Relaxed structures from a DFT study of a vacancy of N at the 180° domain wall on (10-10) in wurtzite AlN

They can include metastable forms and reference structures, such as a clean host or a free molecule. Learned potentials proposed many of the starting structures, and made any amorphous part.

The defect with the wall at one place (Al216N215, charge +1), relaxed in r2SCAN+rVV10:
431
Lattice="14.9181 0 0 0 12.4148 0 -0.0006 1.5534 24.2525" pbc="T T T"
N 2.71 2.243 0.938
Al 4.63 2.243 0.944
N 7.683 2.243 0.939
Al 9.602 2.243 0.945
N 12.656 2.243 0.939
Al 14.576 2.243 0.944
N 2.71 5.346 0.938
Al 4.63 5.346 0.944
N 7.682 5.346 0.939
Al 9.602 5.346 0.945
N 12.656 5.346 0.939
Al 14.576 5.346 0.944
N 2.71 8.45 0.938
Al 4.63 8.45 0.944
N 7.682 8.45 0.939
Al 9.602 8.45 0.945
N 12.656 8.45 0.939
Al 14.576 8.45 0.945
N 2.71 11.554 0.938
Al 4.63 11.554 0.944
N 7.683 11.554 0.939
Al 9.602 11.554 0.945
N 12.656 11.554 0.939
Al 14.576 11.554 0.944
N 0.241 0.691 1.813
Al 2.129 0.691 1.8
N 5.213 0.691 1.813
Al 7.101 0.691 1.8
N 10.186 0.691 1.813
Al 12.074 0.691 1.8
N 0.241 3.794 1.813
Al 2.128 3.795 1.8
N 5.213 3.794 1.813
Al 7.1 3.795 1.8
N 10.186 3.795 1.813
Al 12.074 3.795 1.8
N 0.241 6.898 1.814
Al 2.128 6.898 1.801
N 5.213 6.898 1.813
Al 7.1 6.898 1.801
N 10.186 6.898 1.813
Al 12.074 6.898 1.8
N 0.241 10.002 1.813
Al 2.128 10.002 1.8
N 5.213 10.002 1.813
Al 7.1 10.002 1.8
N 10.186 10.002 1.813
Al 12.074 10.002 1.8
N 2.719 0.691 3.602
Al 4.616 0.691 3.607
N 7.692 0.691 3.601
Al 9.588 0.691 3.606
N 12.665 0.691 3.601
Al 14.562 0.691 3.606
N 2.719 3.795 3.602
Al 4.616 3.795 3.607
N 7.692 3.795 3.601
Al 9.588 3.795 3.606
N 12.665 3.795 3.601
Al 14.562 3.795 3.607
N 2.719 6.898 3.603
Al 4.616 6.898 3.608
N 7.692 6.898 3.602
Al 9.588 6.898 3.607
N 12.665 6.898 3.602
Al 14.562 6.898 3.608
N 2.72 10.002 3.602
Al 4.616 10.002 3.607
N 7.692 10.002 3.602
Al 9.588 10.002 3.606
N 12.665 10.002 3.601
Al 14.562 10.002 3.607
N 0.233 2.243 4.499
Al 2.13 2.243 4.487
N 5.205 2.243 4.499
Al 7.102 2.243 4.487
N 10.178 2.243 4.497
Al 12.074 2.243 4.486
N 0.233 5.346 4.5
Al 2.13 5.346 4.489
N 5.205 5.346 4.5
Al 7.101 5.346 4.488
N 10.178 5.346 4.498
Al 12.074 5.347 4.487
Al 12.074 8.45 4.487
N 0.233 8.45 4.5
Al 2.13 8.45 4.489
N 5.205 8.45 4.499
Al 7.101 8.45 4.488
N 10.178 8.45 4.498
N 0.234 11.554 4.499
Al 2.13 11.554 4.487
N 5.205 11.554 4.499
Al 7.102 11.554 4.487
N 10.178 11.554 4.497
Al 12.074 11.554 4.486
N 2.726 2.243 6.288
Al 4.615 2.243 6.296
N 7.698 2.243 6.286
Al 9.585 2.244 6.293
N 12.672 2.243 6.286
Al 14.559 2.243 6.292
N 2.725 5.346 6.29
Al 4.614 5.347 6.296
N 7.698 5.346 6.287
Al 9.586 5.347 6.294
N 12.672 5.346 6.286
Al 14.559 5.347 6.295
Al 9.586 8.45 6.293
Al 14.559 8.45 6.295
N 2.725 8.451 6.29
Al 4.614 8.45 6.296
N 7.698 8.45 6.287
N 12.672 8.45 6.286
N 2.726 11.554 6.288
Al 4.615 11.554 6.296
N 7.698 11.554 6.286
Al 9.585 11.553 6.293
N 12.672 11.554 6.286
Al 14.559 11.554 6.292
Al 2.145 0.691 7.148
Al 12.086 0.691 7.145
Al 12.088 3.795 7.148
Al 12.088 6.898 7.15
Al 12.088 10.002 7.147
N 0.222 0.691 7.162
N 5.195 0.691 7.164
Al 7.116 0.691 7.15
N 10.168 0.691 7.159
N 0.221 3.793 7.164
Al 2.144 3.794 7.152
N 5.195 3.794 7.164
Al 7.115 3.795 7.151
N 10.169 3.795 7.16
N 0.222 6.898 7.164
Al 2.143 6.898 7.153
N 5.195 6.898 7.162
Al 7.115 6.898 7.152
N 10.169 6.898 7.16
N 0.222 10.004 7.164
Al 2.144 10.003 7.152
N 5.195 10.002 7.163
Al 7.116 10.002 7.151
N 10.169 10.002 7.16
Al 0.327 0.691 9.029
N 2.24 0.691 9.035
Al 5.3 0.691 9.038
N 7.219 0.691 9.033
Al 10.265 0.691 9.031
N 12.188 0.691 9.031
Al 0.322 3.8 9.034
N 2.238 3.792 9.039
Al 5.298 3.796 9.038
N 7.217 3.794 9.034
Al 10.267 3.798 9.033
N 12.19 3.794 9.032
Al 0.321 6.898 9.037
N 2.239 6.898 9.037
Al 5.296 6.899 9.037
N 7.216 6.898 9.034
Al 10.267 6.899 9.034
N 12.189 6.898 9.032
Al 0.322 9.997 9.034
N 2.238 10.005 9.039
Al 5.298 10.002 9.038
N 7.217 10.003 9.034
Al 10.267 9.999 9.033
N 12.19 10.003 9.032
Al 2.829 2.241 9.888
N 4.712 2.242 9.912
Al 7.8 2.244 9.893
N 9.692 2.243 9.907
Al 12.764 2.243 9.882
N 14.654 2.234 9.915
Al 2.826 5.347 9.895
N 4.712 5.346 9.909
Al 7.798 5.347 9.894
N 9.687 5.347 9.907
Al 12.767 5.348 9.893
N 14.656 5.345 9.912
Al 2.826 8.45 9.895
Al 7.798 8.45 9.894
Al 12.767 8.449 9.893
N 4.712 8.451 9.909
N 9.687 8.45 9.907
N 14.656 8.453 9.912
Al 2.829 11.556 9.888
N 4.712 11.555 9.912
Al 7.8 11.553 9.893
N 9.692 11.554 9.907
Al 12.764 11.554 9.882
N 14.654 11.563 9.915
N 2.221 2.234 11.702
Al 5.322 2.244 11.701
N 7.217 2.242 11.696
Al 10.276 2.25 11.696
N 12.195 2.243 11.695
Al 0.348 2.28 11.679
N 2.232 5.344 11.698
Al 5.314 5.348 11.7
N 7.209 5.346 11.696
N 12.182 5.346 11.695
Al 0.34 5.353 11.699
Al 10.283 5.35 11.699
Al 0.34 8.444 11.699
Al 10.283 8.447 11.699
N 2.232 8.454 11.698
Al 5.314 8.45 11.7
N 7.209 8.452 11.696
N 12.182 8.451 11.695
Al 0.348 11.517 11.678
Al 10.275 11.548 11.696
N 2.221 11.563 11.702
Al 5.322 11.554 11.701
N 7.217 11.556 11.696
N 12.195 11.554 11.695
Al 2.827 3.8 12.595
N 4.721 3.792 12.591
Al 7.798 3.797 12.591
N 9.7 3.795 12.592
Al 12.761 3.804 12.596
N 14.662 3.785 12.597
Al 2.824 6.899 12.592
N 4.721 6.899 12.591
Al 7.795 6.899 12.59
N 9.695 6.899 12.592
Al 12.763 6.899 12.592
N 14.664 6.899 12.595
Al 2.827 9.998 12.595
N 4.721 10.006 12.59
Al 7.798 10 12.591
N 9.7 10.002 12.592
Al 12.761 9.993 12.596
N 14.662 10.013 12.597
Al 2.834 13.106 12.59
N 4.723 13.106 12.592
Al 7.803 13.106 12.59
N 9.713 13.106 12.591
Al 12.677 13.106 12.589
Al 0.343 3.803 14.39
N 2.234 3.795 14.383
Al 5.314 3.796 14.385
N 7.212 3.794 14.383
Al 10.281 3.799 14.388
N 12.181 3.796 14.384
Al 0.338 6.899 14.389
N 2.234 6.899 14.383
Al 5.312 6.899 14.385
N 7.209 6.899 14.383
Al 10.281 6.899 14.387
N 12.18 6.899 14.383
Al 0.343 9.995 14.39
N 2.234 10.003 14.383
Al 5.314 10.002 14.385
N 7.212 10.004 14.383
Al 10.281 9.999 14.388
N 12.181 10.002 14.384
Al 0.349 13.107 14.436
N 2.222 13.106 14.373
Al 5.321 13.106 14.385
N 7.217 13.107 14.382
Al 10.274 13.107 14.393
N 12.196 13.106 14.383
N 4.722 2.24 15.276
Al 7.799 2.245 15.283
N 9.701 2.243 15.28
N 14.663 2.243 15.268
Al 2.83 2.251 15.283
Al 12.762 2.254 15.287
N 4.722 5.346 15.278
Al 7.796 5.349 15.282
N 9.695 5.348 15.28
N 14.665 5.346 15.279
Al 2.827 5.35 15.283
Al 12.766 5.351 15.284
Al 2.826 8.448 15.283
Al 7.796 8.45 15.282
Al 12.766 8.447 15.284
N 4.722 8.452 15.277
N 9.695 8.451 15.28
N 14.665 8.452 15.279
Al 2.829 11.547 15.283
Al 12.762 11.544 15.287
N 4.722 11.558 15.276
Al 7.799 11.553 15.283
N 9.701 11.555 15.28
N 14.663 11.556 15.268
Al 0.338 2.245 17.082
N 2.232 2.242 17.065
Al 5.312 2.244 17.075
N 7.209 2.244 17.07
Al 10.281 2.245 17.079
N 12.182 2.243 17.07
Al 0.337 5.349 17.076
N 2.234 5.347 17.07
Al 5.31 5.348 17.074
N 7.208 5.347 17.071
Al 10.28 5.348 17.076
N 12.179 5.348 17.072
Al 0.337 8.449 17.076
N 2.234 8.452 17.07
Al 5.31 8.451 17.074
N 7.208 8.451 17.071
Al 10.28 8.45 17.076
N 12.179 8.451 17.071
Al 0.338 11.553 17.082
N 2.232 11.556 17.065
Al 5.312 11.555 17.075
N 7.209 11.555 17.07
Al 10.281 11.554 17.079
N 12.182 11.555 17.07
Al 2.824 3.797 17.969
N 4.72 3.794 17.965
Al 7.796 3.796 17.97
N 9.694 3.796 17.968
Al 12.766 3.798 17.972
N 14.665 3.795 17.963
Al 2.823 6.899 17.97
N 4.72 6.899 17.965
Al 7.795 6.899 17.97
N 9.693 6.899 17.968
Al 12.766 6.899 17.971
N 14.665 6.899 17.966
Al 2.824 10.002 17.969
N 4.72 10.004 17.965
Al 7.796 10.002 17.97
N 9.694 10.003 17.968
Al 12.766 10.001 17.972
N 14.665 10.004 17.963
Al 2.825 13.107 17.969
N 4.721 13.107 17.965
Al 7.796 13.107 17.97
N 9.695 13.107 17.968
Al 12.767 13.107 17.972
N 14.666 13.107 17.962
Al 0.334 3.796 19.764
N 2.232 3.795 19.756
Al 5.307 3.796 19.763
N 7.206 3.796 19.759
Al 10.279 3.796 19.765
N 12.178 3.796 19.759
Al 0.334 6.9 19.764
N 2.232 6.899 19.758
Al 5.307 6.9 19.763
N 7.205 6.9 19.759
Al 10.279 6.9 19.765
N 12.178 6.899 19.76
Al 0.334 10.003 19.764
N 2.232 10.004 19.756
Al 5.307 10.003 19.763
N 7.206 10.003 19.759
Al 10.279 10.003 19.765
N 12.178 10.003 19.759
Al 0.334 13.107 19.765
N 2.232 13.107 19.756
Al 5.308 13.107 19.764
N 7.206 13.107 19.758
Al 10.279 13.107 19.766
N 12.179 13.107 19.759
Al 2.824 2.244 20.651
N 4.719 2.244 20.654
Al 7.797 2.244 20.652
N 9.692 2.244 20.656
Al 12.769 2.244 20.653
N 14.665 2.244 20.653
Al 2.824 5.348 20.651
N 4.719 5.347 20.654
Al 7.796 5.348 20.652
N 9.692 5.348 20.656
Al 12.769 5.348 20.653
N 14.664 5.347 20.654
Al 2.824 8.451 20.651
N 4.719 8.452 20.654
Al 7.796 8.451 20.652
N 9.692 8.451 20.656
Al 12.769 8.451 20.653
N 14.664 8.452 20.654
Al 2.824 11.555 20.651
N 4.719 11.555 20.654
Al 7.797 11.555 20.652
N 9.692 11.555 20.656
Al 12.769 11.555 20.653
N 14.664 11.555 20.653
N 2.225 2.244 22.443
N 7.198 2.244 22.444
N 12.171 2.244 22.444
N 2.225 5.348 22.443
N 7.197 5.348 22.444
N 12.17 5.348 22.444
N 2.225 8.452 22.443
N 7.197 8.452 22.444
N 12.17 8.452 22.444
N 2.225 11.555 22.442
N 7.198 11.555 22.444
N 12.171 11.555 22.444
Al 0.337 2.244 22.456
Al 5.31 2.244 22.456
Al 10.282 2.244 22.457
Al 0.337 5.348 22.456
Al 5.309 5.348 22.456
Al 10.282 5.348 22.457
Al 0.337 8.452 22.456
Al 5.309 8.452 22.456
Al 10.282 8.451 22.457
Al 0.337 11.555 22.456
Al 5.309 11.555 22.456
Al 10.282 11.555 22.457
Al 2.808 3.796 23.313
N 4.728 3.796 23.318
Al 7.781 3.796 23.313
N 9.701 3.796 23.319
Al 12.753 3.796 23.313
N 14.673 3.796 23.317
Al 2.808 6.9 23.313
N 4.728 6.9 23.318
Al 7.78 6.9 23.313
N 9.7 6.9 23.319
Al 12.753 6.9 23.313
N 14.673 6.9 23.318
Al 2.808 10.003 23.313
N 4.728 10.004 23.318
Al 7.781 10.003 23.313
N 9.701 10.003 23.319
Al 12.754 10.003 23.314
N 14.674 10.004 23.318
Al 2.808 13.107 23.313
N 4.728 13.107 23.318
Al 7.781 13.107 23.313
N 9.701 13.107 23.319
Al 12.754 13.107 23.313
N 14.674 13.107 23.317

The defect with the wall at one place (Al216N215, charge +1), relaxed in r2SCAN+rVV10:
431
Lattice="14.9181 0 0 0 12.4148 0 -0.0006 1.5534 24.2525" pbc="T T T"
N 2.711 2.243 0.939
Al 4.631 2.243 0.944
N 7.684 2.243 0.938
Al 9.604 2.243 0.944
N 12.657 2.243 0.938
Al 14.577 2.243 0.944
N 2.711 5.346 0.939
Al 4.631 5.346 0.944
N 7.683 5.346 0.939
Al 9.603 5.346 0.944
N 12.657 5.346 0.938
Al 14.577 5.346 0.944
N 2.711 8.45 0.939
Al 4.631 8.45 0.944
N 7.683 8.45 0.939
Al 9.604 8.45 0.944
N 12.657 8.45 0.938
Al 14.577 8.45 0.944
N 2.711 11.554 0.939
Al 4.631 11.554 0.944
N 7.683 11.554 0.939
Al 9.603 11.554 0.944
N 12.657 11.554 0.938
Al 14.577 11.554 0.944
N 0.242 0.691 1.812
Al 2.13 0.691 1.801
N 5.214 0.691 1.813
Al 7.102 0.691 1.801
N 10.187 0.691 1.813
Al 12.075 0.691 1.8
N 0.242 3.795 1.813
Al 2.13 3.795 1.801
N 5.214 3.794 1.813
Al 7.102 3.795 1.801
N 10.187 3.794 1.813
Al 12.075 3.795 1.8
N 0.242 6.898 1.813
Al 2.13 6.898 1.802
N 5.214 6.898 1.814
Al 7.102 6.898 1.802
N 10.187 6.898 1.813
Al 12.075 6.898 1.801
N 0.242 10.002 1.813
Al 2.13 10.002 1.802
N 5.214 10.002 1.813
Al 7.102 10.002 1.801
N 10.187 10.002 1.813
Al 12.075 10.002 1.801
N 2.721 0.691 3.602
Al 4.616 0.691 3.606
N 7.693 0.691 3.602
Al 9.588 0.691 3.605
N 12.666 0.691 3.601
Al 14.562 0.691 3.605
N 2.721 3.795 3.603
Al 4.616 3.795 3.606
N 7.693 3.795 3.602
Al 9.588 3.795 3.606
N 12.666 3.795 3.601
Al 14.562 3.795 3.605
N 2.721 6.898 3.603
Al 4.616 6.898 3.607
N 7.693 6.898 3.602
Al 9.588 6.898 3.606
N 12.667 6.898 3.601
Al 14.562 6.898 3.606
N 2.721 10.002 3.603
Al 4.616 10.002 3.606
N 7.693 10.002 3.602
Al 9.588 10.002 3.606
N 12.666 10.002 3.601
Al 14.562 10.002 3.605
N 0.235 2.243 4.498
Al 2.134 2.243 4.493
N 5.206 2.243 4.499
Al 7.105 2.243 4.492
N 10.179 2.243 4.498
Al 12.078 2.243 4.49
N 0.235 5.346 4.5
Al 2.134 5.346 4.494
N 5.206 5.346 4.5
Al 7.105 5.346 4.493
N 10.18 5.346 4.498
Al 12.079 5.347 4.492
Al 12.078 8.45 4.492
N 0.235 8.451 4.5
Al 2.134 8.45 4.494
N 5.206 8.45 4.5
Al 7.105 8.45 4.493
N 10.18 8.45 4.498
N 0.235 11.554 4.498
Al 2.134 11.554 4.493
N 5.207 11.554 4.499
Al 7.105 11.554 4.492
N 10.179 11.554 4.498
Al 12.078 11.553 4.49
N 2.72 2.243 6.292
Al 4.62 2.243 6.29
N 7.692 2.243 6.29
Al 9.59 2.244 6.288
N 12.666 2.244 6.288
Al 14.565 2.244 6.286
N 2.72 5.346 6.293
Al 4.619 5.347 6.291
N 7.692 5.346 6.291
Al 9.591 5.347 6.289
N 12.667 5.347 6.289
Al 14.565 5.347 6.29
Al 9.59 8.45 6.289
Al 14.565 8.45 6.29
N 2.72 8.451 6.293
Al 4.619 8.45 6.291
N 7.692 8.451 6.291
N 12.667 8.45 6.289
N 2.72 11.554 6.292
Al 4.62 11.554 6.29
N 7.692 11.554 6.29
Al 9.59 11.554 6.288
N 12.666 11.553 6.288
Al 14.565 11.553 6.286
N 0.235 0.691 7.186
Al 2.131 0.691 7.175
N 5.205 0.691 7.19
Al 7.101 0.691 7.176
N 10.178 0.691 7.186
Al 12.071 0.691 7.167
N 0.234 3.793 7.189
Al 2.13 3.794 7.178
N 5.204 3.794 7.189
Al 7.1 3.795 7.177
N 10.178 3.794 7.186
Al 12.073 3.796 7.171
N 0.234 6.899 7.189
Al 2.13 6.898 7.179
N 5.205 6.898 7.188
Al 7.1 6.899 7.177
N 10.179 6.899 7.186
Al 12.074 6.898 7.175
N 0.234 10.004 7.189
Al 2.13 10.003 7.178
N 5.204 10.003 7.189
Al 7.1 10.002 7.177
N 10.178 10.003 7.186
Al 12.073 10.001 7.171
N 2.723 0.691 8.98
Al 4.616 0.691 8.984
N 7.703 0.691 8.975
Al 9.589 0.691 8.98
N 12.671 0.691 8.967
Al 14.553 0.691 8.968
N 2.722 3.79 8.983
Al 4.615 3.794 8.985
N 7.7 3.794 8.975
Al 9.587 3.797 8.98
N 12.672 3.797 8.971
Al 14.556 3.802 8.978
N 2.725 6.899 8.979
Al 4.615 6.899 8.984
N 7.698 6.899 8.975
Al 9.585 6.899 8.98
N 12.673 6.899 8.973
Al 14.56 6.899 8.983
N 2.722 10.007 8.983
Al 4.615 10.003 8.985
N 7.7 10.004 8.975
Al 9.587 10 8.98
N 12.672 10.001 8.971
Al 14.556 9.996 8.978
Al 2.141 2.239 9.841
Al 7.117 2.243 9.838
N 10.178 2.244 9.85
Al 12.091 2.244 9.823
Al 2.144 5.347 9.843
Al 7.115 5.347 9.84
N 10.169 5.347 9.848
Al 12.087 5.349 9.837
Al 12.087 8.448 9.837
Al 2.144 8.45 9.843
Al 7.115 8.451 9.84
N 10.169 8.45 9.848
Al 2.141 11.558 9.841
Al 7.117 11.555 9.838
Al 12.091 11.553 9.823
N 0.212 2.236 9.853
N 5.195 2.242 9.854
N 0.221 5.345 9.853
N 5.194 5.346 9.85
N 0.221 8.453 9.853
N 5.194 8.451 9.85
N 0.212 11.561 9.853
N 5.195 11.555 9.854
N 10.178 11.553 9.85
N 2.207 2.231 11.736
Al 5.307 2.243 11.728
N 7.225 2.241 11.72
Al 10.265 2.248 11.719
N 12.219 2.242 11.712
Al 0.305 2.264 11.711
N 2.237 5.343 11.726
Al 5.295 5.346 11.726
N 7.216 5.345 11.721
N 12.19 5.347 11.718
Al 0.321 5.351 11.725
Al 10.267 5.35 11.723
Al 0.321 8.447 11.725
Al 10.267 8.447 11.723
N 2.237 8.454 11.726
Al 5.295 8.452 11.726
N 7.216 8.453 11.721
N 12.19 8.451 11.718
Al 0.305 11.533 11.711
N 2.207 11.566 11.736
Al 5.307 11.555 11.727
N 7.225 11.556 11.72
Al 10.265 11.55 11.719
N 12.219 11.556 11.712
Al 2.822 3.796 12.59
N 4.707 3.789 12.593
Al 7.802 3.796 12.583
N 9.695 3.793 12.593
Al 12.763 3.807 12.591
N 14.651 3.787 12.604
Al 2.824 6.899 12.587
N 4.711 6.899 12.594
Al 7.796 6.899 12.584
N 9.686 6.899 12.595
Al 12.766 6.899 12.585
N 14.655 6.899 12.598
Al 2.822 10.001 12.59
N 4.707 10.009 12.593
Al 7.802 10.001 12.583
N 9.695 10.004 12.593
Al 12.763 9.991 12.59
N 14.651 10.011 12.604
Al 2.829 13.106 12.587
N 4.709 13.106 12.594
Al 7.808 13.106 12.583
N 9.707 13.106 12.592
Al 12.708 13.106 12.579
Al 0.344 3.804 14.395
N 2.233 3.795 14.385
Al 5.315 3.795 14.388
N 7.211 3.794 14.381
Al 10.282 3.799 14.392
N 12.179 3.796 14.383
Al 0.339 6.899 14.393
N 2.233 6.899 14.384
Al 5.313 6.899 14.389
N 7.207 6.899 14.382
Al 10.281 6.899 14.39
N 12.178 6.899 14.382
Al 0.344 9.994 14.395
N 2.233 10.003 14.385
Al 5.315 10.003 14.388
N 7.211 10.004 14.381
Al 10.282 9.999 14.392
N 12.18 10.002 14.383
N 2.225 13.106 14.38
Al 5.321 13.106 14.389
N 7.216 13.106 14.379
Al 10.282 13.106 14.392
N 12.205 13.106 14.374
Al 0.361 13.106 14.463
N 4.722 2.24 15.276
Al 7.798 2.244 15.279
N 9.702 2.241 15.277
N 14.662 2.244 15.271
Al 2.83 2.253 15.284
Al 12.761 2.254 15.284
N 4.722 5.345 15.277
Al 7.793 5.348 15.279
N 9.693 5.347 15.279
N 14.664 5.346 15.28
Al 2.825 5.35 15.282
Al 12.764 5.351 15.282
Al 2.825 8.448 15.282
Al 7.793 8.45 15.279
Al 12.764 8.447 15.282
N 4.722 8.452 15.277
N 9.693 8.451 15.279
N 14.664 8.452 15.28
Al 2.83 11.545 15.284
Al 12.761 11.544 15.284
N 4.722 11.557 15.276
Al 7.798 11.554 15.279
N 9.702 11.557 15.277
N 14.663 11.554 15.271
Al 0.339 2.247 17.087
N 2.233 2.243 17.067
Al 5.313 2.243 17.075
N 7.21 2.243 17.068
Al 10.281 2.244 17.078
N 12.182 2.243 17.068
Al 0.337 5.35 17.077
N 2.234 5.347 17.07
Al 5.31 5.347 17.074
N 7.208 5.347 17.07
Al 10.28 5.348 17.076
N 12.179 5.347 17.07
Al 0.337 8.449 17.077
N 2.234 8.451 17.07
Al 5.31 8.451 17.074
N 7.208 8.451 17.07
Al 10.28 8.45 17.076
N 12.178 8.451 17.07
Al 0.339 11.552 17.087
N 2.233 11.556 17.067
Al 5.313 11.555 17.075
N 7.21 11.555 17.068
Al 10.281 11.554 17.078
N 12.182 11.556 17.068
Al 2.824 3.797 17.97
N 4.721 3.794 17.965
Al 7.796 3.796 17.969
N 9.694 3.795 17.966
Al 12.765 3.798 17.97
N 14.664 3.796 17.964
Al 2.823 6.899 17.97
N 4.72 6.899 17.965
Al 7.795 6.899 17.969
N 9.693 6.899 17.967
Al 12.766 6.899 17.97
N 14.664 6.899 17.966
Al 2.825 10.001 17.97
N 4.721 10.004 17.965
Al 7.796 10.002 17.969
N 9.694 10.003 17.966
Al 12.765 10.001 17.97
N 14.664 10.003 17.964
Al 2.826 13.107 17.97
N 4.722 13.106 17.965
Al 7.797 13.107 17.969
N 9.695 13.107 17.967
Al 12.767 13.107 17.971
N 14.666 13.106 17.963
Al 0.334 3.796 19.765
N 2.233 3.795 19.757
Al 5.308 3.796 19.763
N 7.206 3.795 19.758
Al 10.279 3.796 19.765
N 12.178 3.795 19.758
Al 0.334 6.899 19.764
N 2.233 6.899 19.758
Al 5.307 6.899 19.763
N 7.206 6.899 19.758
Al 10.279 6.899 19.764
N 12.178 6.899 19.759
Al 0.334 10.002 19.765
N 2.233 10.004 19.757
Al 5.308 10.003 19.763
N 7.207 10.003 19.758
Al 10.279 10.003 19.765
N 12.178 10.003 19.758
Al 0.335 13.107 19.765
N 2.233 13.107 19.756
Al 5.308 13.107 19.764
N 7.207 13.107 19.757
Al 10.279 13.107 19.765
N 12.179 13.107 19.758
Al 2.825 2.244 20.652
N 4.72 2.244 20.654
Al 7.797 2.244 20.652
N 9.693 2.244 20.655
Al 12.769 2.244 20.652
N 14.665 2.244 20.653
Al 2.825 5.348 20.651
N 4.719 5.347 20.654
Al 7.797 5.348 20.651
N 9.692 5.347 20.655
Al 12.769 5.348 20.652
N 14.665 5.347 20.654
Al 2.825 8.451 20.651
N 4.72 8.451 20.654
Al 7.797 8.451 20.651
N 9.692 8.451 20.655
Al 12.769 8.451 20.652
N 14.665 8.451 20.654
Al 2.825 11.555 20.652
N 4.72 11.555 20.654
Al 7.797 11.555 20.652
N 9.693 11.555 20.655
Al 12.769 11.555 20.652
N 14.665 11.555 20.653
N 2.226 2.244 22.443
N 7.198 2.244 22.443
N 12.171 2.244 22.443
N 2.226 5.348 22.443
N 7.198 5.348 22.443
N 12.171 5.348 22.444
N 2.226 8.452 22.443
N 7.198 8.451 22.443
N 12.171 8.451 22.444
N 2.226 11.555 22.443
N 7.198 11.555 22.443
N 12.171 11.555 22.443
Al 0.338 2.244 22.456
Al 5.31 2.244 22.456
Al 10.283 2.244 22.456
Al 0.338 5.348 22.456
Al 5.31 5.348 22.455
Al 10.283 5.348 22.456
Al 0.338 8.451 22.456
Al 5.31 8.451 22.455
Al 10.283 8.451 22.456
Al 0.338 11.555 22.456
Al 5.31 11.555 22.456
Al 10.283 11.555 22.456
Al 2.809 3.796 23.313
N 4.729 3.796 23.318
Al 7.781 3.796 23.313
N 9.701 3.796 23.318
Al 12.754 3.796 23.313
N 14.674 3.796 23.317
Al 2.809 6.9 23.313
N 4.729 6.9 23.318
Al 7.781 6.9 23.313
N 9.701 6.899 23.318
Al 12.754 6.9 23.313
N 14.674 6.9 23.317
Al 2.809 10.003 23.313
N 4.729 10.003 23.318
Al 7.781 10.003 23.313
N 9.701 10.003 23.318
Al 12.754 10.003 23.313
N 14.674 10.003 23.317
Al 2.809 13.107 23.313
N 4.729 13.107 23.318
Al 7.781 13.107 23.313
N 9.701 13.107 23.318
Al 12.754 13.107 23.313
N 14.674 13.107 23.317
